Relaxed structures: Fd-3m MgIn2S4(100) on P42/mmc PtS(101)

2 cells of MgIn2S4(100) on 5 of PtS(101), with [011] along [1-1-1]; the film is strained by +3.4% and +2.1% in the plane and −3.9% along its normal. The learned potential PET-MAD placed the film on the substrate, for up to three pairs of terminations. DFT then relaxed up to 6 Å on each side of the interface, with the rest of the substrate held and the rest of the film rigid, and the same atoms of each slab alone.

The interface (28 In, 14 Mg, 80 Pt and 136 S atoms), relaxed in r2SCAN+rVV10:
258
Lattice="3.4764 7.0396 0 -13.9058 7.0396 0 0 0 56" pbc="T T F"
S -3.477 3.448 6.867
S 0 3.448 6.867
S -10.43 10.487 6.867
S -6.953 10.487 6.867
S -3.477 10.487 6.867
Pt -1.739 2.14 7.658
Pt -10.427 5.553 7.675
Pt -6.95 5.553 7.675
Pt -3.474 5.553 7.675
Pt 0.003 5.553 7.675
Pt -12.168 9.18 7.658
Pt -8.692 9.18 7.658
Pt -5.215 9.18 7.658
Pt -1.739 9.18 7.658
Pt -10.427 12.593 7.675
S 0.001 0.762 8.323
S -10.429 7.801 8.323
S -6.952 7.801 8.323
S -3.476 7.801 8.323
S 0.001 7.801 8.323
S -6.951 5.122 9.878
S -3.475 5.122 9.878
S 0.002 5.122 9.878
S -10.428 12.161 9.878
S -6.951 12.161 9.878
Pt 0 0.27 10.597
Pt -5.213 3.781 10.592
Pt -1.736 3.781 10.592
Pt 1.74 3.781 10.592
Pt -10.429 7.31 10.597
Pt -6.953 7.31 10.597
Pt -3.476 7.31 10.597
Pt 0 7.31 10.597
Pt -8.689 10.821 10.592
Pt -5.213 10.821 10.592
S -3.475 2.452 11.354
S 0.002 2.452 11.354
S -10.428 9.491 11.354
S -6.951 9.491 11.354
S -3.475 9.491 11.354
S -10.429 6.826 12.859
S -6.953 6.826 12.859
S -3.476 6.826 12.859
S 0 6.826 12.859
S -10.429 13.865 12.859
Pt -3.476 1.975 13.615
Pt 0 1.975 13.615
Pt -8.691 5.495 13.615
Pt -5.215 5.495 13.615
Pt -1.738 5.495 13.615
Pt 1.738 5.495 13.615
Pt -10.429 9.015 13.615
Pt -6.953 9.015 13.615
Pt -3.476 9.015 13.615
Pt -8.691 12.535 13.615
S -6.953 4.164 14.371
S -3.476 4.164 14.371
S 0 4.164 14.371
S -10.429 11.204 14.371
S -6.953 11.204 14.371
S 0 1.503 15.882
S -10.429 8.543 15.882
S -6.953 8.543 15.882
S -3.476 8.543 15.882
S 0 8.543 15.882
Pt -6.953 3.692 16.638
Pt -3.476 3.692 16.638
Pt 0 3.692 16.638
Pt -12.168 7.212 16.638
Pt -8.691 7.212 16.638
Pt -5.215 7.212 16.638
Pt -1.738 7.212 16.638
Pt 1.738 7.212 16.638
Pt -10.429 10.732 16.638
Pt -6.953 10.732 16.638
S -10.429 5.881 17.394
S -6.953 5.881 17.394
S -3.476 5.881 17.394
S 0 5.881 17.394
S -10.429 12.921 17.394
S -3.476 3.22 18.905
S 0 3.22 18.905
S -10.429 10.259 18.905
S -6.953 10.259 18.905
S -3.476 10.259 18.905
Pt -1.738 1.889 19.661
Pt -10.429 5.409 19.661
Pt -6.953 5.409 19.661
Pt -3.476 5.409 19.661
Pt 0 5.409 19.661
Pt -12.168 8.929 19.661
Pt -8.691 8.929 19.661
Pt -5.215 8.929 19.661
Pt -1.738 8.929 19.661
Pt -10.429 12.448 19.661
S 0 0.558 20.417
S -10.429 7.598 20.417
S -6.953 7.598 20.417
S -3.476 7.598 20.417
S 0 7.598 20.417
S -6.953 4.937 21.928
S -3.476 4.937 21.928
S 0 4.937 21.928
S -10.429 11.976 21.928
S -6.953 11.976 21.928
Pt 0 0.086 22.684
Pt -5.215 3.606 22.684
Pt -1.738 3.606 22.684
Pt 1.738 3.606 22.684
Pt -10.429 7.126 22.684
Pt -6.953 7.126 22.684
Pt -3.476 7.126 22.684
Pt 0 7.126 22.684
Pt -8.691 10.645 22.684
Pt -5.215 10.646 22.684
S -3.476 2.275 23.44
S 0 2.275 23.44
S -10.429 9.315 23.44
S -6.953 9.315 23.44
S -3.476 9.315 23.44
S -10.422 6.64 24.945
S -0.003 6.623 24.944
S -10.453 13.668 24.945
S -6.949 6.642 24.964
S -3.492 6.658 24.955
Pt -3.473 1.777 25.69
Pt -0.055 1.776 25.706
Pt -1.753 5.319 25.747
Pt 1.728 5.279 25.721
Pt -10.425 8.829 25.69
Pt -6.934 8.843 25.71
Pt -3.507 8.853 25.716
Pt -8.695 12.371 25.726
Pt -8.69 5.322 25.763
Pt -5.214 5.314 25.757
S -6.937 3.988 26.543
S -3.473 3.954 26.513
S -0.048 3.952 26.497
S -10.399 11.015 26.477
S -6.982 11.033 26.5
S 0.012 1.233 27.945
S -10.552 8.264 27.894
S -6.914 8.328 27.941
S -3.548 8.311 27.947
S -0.04 8.269 27.902
Pt -1.757 6.829 28.406
Pt -12.213 6.802 28.515
Pt -5.274 6.875 28.597
Pt 0.262 3.419 28.738
Pt -8.742 7.015 28.688
Pt 1.727 6.986 28.683
Pt -10.757 10.494 28.721
Pt -3.738 3.348 28.771
Pt -3.728 10.539 28.789
Pt -6.65 10.566 28.768
S -3.526 5.534 29.276
S 0.02 5.598 29.396
S -10.449 5.679 29.528
S -10.491 12.663 29.527
S -7.037 5.683 29.565
In -8.712 9.464 30.234
S -12.183 9.768 30.454
S -5.26 10.068 30.634
S -4.812 2.602 30.727
In -1.094 7.204 31.069
S -3.283 5.917 31.329
Mg -5.025 7.666 31.452
Mg -11.186 10.383 32.544
S -8.592 10.341 32.856
In -8.195 4.327 33.002
S -9.512 6.512 32.966
S -2.121 3.39 33.135
S -5.877 5.32 33.224
In -4.643 2.987 33.283
S -3.843 8.933 33.294
S -11.015 12.698 33.32
S -0.405 7.232 33.427
S -12.672 8.518 33.422
In -8.412 12.91 33.457
In -1.388 1.076 33.599
Mg -8.619 8.422 34.466
Mg -1.417 5.231 34.625
S -8.357 4.249 35.737
S -5.016 2.777 35.83
S 0.442 4.246 35.909
In -5.913 5.3 35.852
S -3.348 6.209 35.879
S -6.597 7.829 35.859
In -12.666 8.691 35.943
In -4.03 8.783 35.852
S -10.257 9.672 35.908
In -11.058 12.271 35.911
S -8.566 13.127 35.976
S -1.276 0.76 36.075
Mg -3.198 1.708 37.193
Mg -10.15 5.228 37.193
S -2.278 3.613 38.494
In 0.28 4.343 38.483
S -5.751 5.371 38.472
In -3.195 6.107 38.482
S -0.637 6.839 38.49
S -9.231 7.132 38.494
In -6.673 7.862 38.483
S -4.116 8.601 38.474
S -12.704 8.891 38.472
In -10.147 9.627 38.482
S -7.59 10.359 38.49
S -11.069 12.12 38.474
Mg -6.675 3.467 39.773
Mg -13.628 6.987 39.773
S -1.593 0.917 41.08
S -4.804 2.499 41.079
In -2.331 3.471 41.072
S -8.545 4.437 41.08
S 0.146 4.435 41.059
S -11.757 6.019 41.079
S -3.066 6.021 41.061
In -9.284 6.991 41.072
In -0.588 6.988 41.068
S -6.807 7.955 41.059
S -10.019 9.541 41.061
In -7.541 10.507 41.068
Mg -4.936 6.988 42.368
Mg -11.889 10.507 42.368
S -5.947 5.035 43.425
S -12.9 8.555 43.425
In -4.995 2.557 43.656
S -2.391 3.256 43.655
In -11.948 6.077 43.656
S -9.344 6.775 43.655
S -0.553 7.12 43.657
In 1.955 7.791 43.673
S -7.505 10.64 43.657
In -4.998 11.311 43.673
S -4.056 8.863 43.8
S -11.009 12.383 43.8
Mg -1.272 5.1 44.865
Mg -8.225 8.62 44.865
In -5.852 5.335 45.889
In -12.805 8.855 45.889
S -3.319 6.063 45.96
S -10.272 9.583 45.96
S -5.089 2.837 46.199
S -12.042 6.357 46.199
S -1.318 0.809 46.313
S -8.271 4.329 46.313
S 0.392 4.163 46.431
S -6.561 7.683 46.431
In -4.124 8.667 46.462
In -11.077 12.187 46.462
Mg -2.802 2.651 47.166
Mg -9.755 6.171 47.166
In -3.052 5.965 48.469
In -10.005 9.485 48.469
S -3.564 8.24 48.871
S -10.517 11.76 48.871
S -2.625 3.808 49.235
S -9.578 7.328 49.235

The strained slab of Fd-3m MgIn2S4(100) alone (28 In, 14 Mg and 56 S atoms), relaxed in r2SCAN+rVV10:
98
Lattice="3.4764 7.0396 0 -13.9058 7.0396 0 0 0 33.6" pbc="T T F"
S -6.729 8.126 7.199
S -4.926 2.603 7.473
S -10.599 9.999 7.506
S -3.489 6.269 7.897
In -8.481 9.281 8.144
Mg -5.465 7.273 8.978
In -2.153 7.996 9.047
In -4.052 4.163 9.053
Mg -11.621 10.373 9.551
S -1.971 3.413 10.184
S -9.41 6.748 10.233
S -0.305 6.777 10.182
S -7.558 10.564 10.33
S -6.011 5.244 10.389
S -4.192 8.916 10.403
S -12.889 8.49 10.489
S -10.901 12.511 10.508
In -8.469 4.354 10.604
In -1.708 0.998 10.739
In -11.82 6.031 10.659
Mg -1.352 5.196 11.75
Mg -8.377 8.557 11.788
S -4.987 2.615 12.928
In -5.693 5.086 13.026
S -3.265 6.137 13.016
In -3.892 8.708 13.03
S -10.252 9.644 13.022
S -8.254 4.221 13.099
S 0.474 4.22 13.073
S -6.463 7.71 13.073
In -12.721 8.72 13.065
In -10.995 12.219 13.069
S -1.292 0.718 13.179
S -12.014 6.152 13.16
Mg -3.185 1.674 14.358
Mg -10.138 5.193 14.358
In 0.293 4.308 15.648
S -5.738 5.336 15.637
In -3.182 6.073 15.646
In -6.66 7.828 15.648
S -4.103 8.566 15.638
S -12.691 8.856 15.637
In -10.135 9.593 15.646
S -11.056 12.086 15.638
S -2.266 3.578 15.659
S -0.624 6.805 15.654
S -9.219 7.098 15.659
S -7.577 10.325 15.654
Mg -6.663 3.433 16.938
Mg -13.616 6.953 16.938
S -1.58 0.882 18.244
S -4.792 2.465 18.244
In -2.318 3.437 18.236
S -8.533 4.402 18.244
S 0.159 4.401 18.224
S -11.745 5.984 18.244
S -3.053 5.987 18.226
In -9.271 6.957 18.236
In -0.575 6.953 18.233
S -6.794 7.921 18.224
S -10.006 9.507 18.226
In -7.528 10.473 18.233
Mg -4.923 6.953 19.533
Mg -11.876 10.473 19.533
S -5.934 5.001 20.59
S -12.887 8.52 20.59
In -4.983 2.523 20.821
S -2.378 3.221 20.82
In -11.935 6.043 20.821
S -9.331 6.741 20.82
S -0.54 7.085 20.822
In 1.968 7.757 20.838
S -7.493 10.605 20.822
In -4.985 11.277 20.838
S -4.043 8.828 20.965
S -10.996 12.348 20.965
Mg -1.259 5.066 22.03
Mg -8.212 8.585 22.03
In -5.839 5.301 23.053
S -3.306 6.028 23.125
In -12.792 8.82 23.053
S -10.259 9.548 23.125
S -5.076 2.803 23.364
S -12.029 6.323 23.364
S -1.305 0.775 23.478
S -8.258 4.294 23.478
S 0.405 4.128 23.596
S -6.548 7.648 23.596
In -4.112 8.633 23.626
In -11.065 12.153 23.626
Mg -2.789 2.617 24.331
Mg -9.742 6.137 24.331
In -3.039 5.93 25.634
In -9.992 9.45 25.634
S -3.551 8.206 26.036
S -10.504 11.726 26.036
S -2.612 3.774 26.399
S -9.565 7.294 26.399
